Relaxed structures from a DFT study of the etch step HCl(g) → Cl (on 3 W) + H (on 1 O) (HCl splitting its H-Cl bond, starting over W and O) on W(110), with half a layer of O in threefold hollows (2×1)

They can include metastable forms and reference structures, such as a clean host or a free molecule. Learned potentials proposed many of the starting structures, and made any amorphous part.

A slab (ClHO8W64), relaxed in r2SCAN+rVV10 with the first 32 atoms held:
74
Lattice="10.9511 0 0 -3.6504 10.3248 0 0 0 22.5" pbc="T T F"
W 0.913 1.291 6
W 3.65 1.291 6
W 6.388 1.291 6
W 9.126 1.291 6
W 0 3.872 6
W 2.738 3.872 6
W 5.475 3.872 6
W 8.213 3.872 6
W -0.913 6.453 6
W 1.825 6.453 6
W 4.563 6.453 6
W 7.301 6.453 6
W -1.825 9.034 6
W 0.913 9.034 6
W 3.65 9.034 6
W 6.388 9.034 6
W 0 0 8.235
W 2.738 0 8.235
W 5.476 0 8.235
W 8.213 0 8.235
W -0.913 2.581 8.235
W 1.825 2.581 8.235
W 4.563 2.581 8.235
W 7.301 2.581 8.235
W -1.825 5.162 8.235
W 0.913 5.162 8.235
W 3.65 5.162 8.235
W 6.388 5.162 8.235
W -2.738 7.744 8.235
W 0 7.744 8.235
W 2.738 7.744 8.235
W 5.475 7.744 8.235
W 0.904 1.3 10.5
W 3.633 1.301 10.459
W 6.378 1.301 10.504
W 9.107 1.302 10.461
W -0.009 3.881 10.499
W 2.719 3.885 10.46
W 5.467 3.882 10.501
W 8.195 3.882 10.461
W -0.922 6.463 10.5
W 1.808 6.465 10.461
W 4.553 6.462 10.503
W 7.284 6.465 10.459
W -1.834 9.044 10.5
W 0.895 9.045 10.461
W 3.641 9.044 10.501
W 6.37 9.047 10.46
W 5.378 0.079 12.667
W 10.851 0.08 12.663
W 1.839 2.555 12.712
W 7.317 2.557 12.72
W 4.46 2.656 12.652
W 9.935 2.664 12.664
W 0.927 5.136 12.715
W 6.405 5.14 12.712
W 3.548 5.242 12.668
W 9.027 5.245 12.665
W 0.017 7.718 12.717
W 5.493 7.72 12.716
W 2.64 7.826 12.665
W 8.116 7.824 12.662
W -0.896 10.298 12.716
W 4.578 10.301 12.719
O 1.335 0.906 13.851
O 6.808 0.906 13.86
O 0.425 3.488 13.853
O 5.905 3.487 13.876
O -0.49 6.068 13.855
O 4.995 6.074 13.855
O -1.404 8.649 13.854
O 4.074 8.651 13.856
H 4.782 3.743 15.478
Cl 3.593 3.743 15.996
